Relaxed structures: Mg2ZnSb2

In Mg2ZnSb2, every Sb atom was replaced by P or As. Each began in the structure of Mg2ZnSb2, and the atoms and the lattice relaxed within its symmetry.

Mg2ZnSb2 (Ibam), relaxed in PBEsol (VASP):
{"group": "Ibam", "cell": {"a": 6.773, "b": 11.831, "c": 5.826}, "sites": [["Mg", "8j", 0.1594, 0.387, 0.5], ["Sb", "8j", 0.2341, 0.1424, 0.5], ["Zn", "4a", 0, 0, 0.25]]}

Mg2ZnP2 (Ibam), relaxed in r2SCAN (VASP):
{"group": "Ibam", "cell": {"a": 6.285, "b": 10.6, "c": 5.404}, "sites": [["Mg", "8j", 0.1533, 0.3639, 0.5], ["P", "8j", 0.2427, 0.1259, 0.5], ["Zn", "4a", 0, 0, 0.25]]}

Mg2ZnP2 (Ibam), relaxed in PBEsol (VASP):
{"group": "Ibam", "cell": {"a": 6.256, "b": 10.593, "c": 5.38}, "sites": [["Mg", "8j", 0.1544, 0.3659, 0.5], ["P", "8j", 0.2407, 0.1277, 0.5], ["Zn", "4a", 0, 0, 0.25]]}

Mg2ZnAs2 (Ibam), relaxed in PBEsol (VASP):
{"group": "Ibam", "cell": {"a": 6.447, "b": 10.986, "c": 5.507}, "sites": [["As", "8j", 0.2395, 0.1331, 0.5], ["Mg", "8j", 0.1556, 0.3722, 0.5], ["Zn", "4a", 0, 0, 0.25]]}

Mg2ZnAs2 (Ibam), held on the lattice of Mg2ZnSb2, relaxed in r2SCAN (VASP):
{"group": "Ibam", "cell": {"a": 6.832, "b": 11.857, "c": 5.905}, "sites": [["As", "8j", 0.2372, 0.1257, 0.5], ["Mg", "8j", 0.142, 0.3526, 0.5], ["Zn", "4a", 0, 0, 0.25]]}

Mg2ZnAs2 (Ibam), held on the lattice of Mg2ZnSb2, relaxed in PBEsol (VASP):
{"group": "Ibam", "cell": {"a": 6.773, "b": 11.831, "c": 5.826}, "sites": [["As", "8j", 0.2357, 0.1273, 0.5], ["Mg", "8j", 0.1484, 0.3583, 0.5], ["Zn", "4a", 0, 0, 0.25]]}
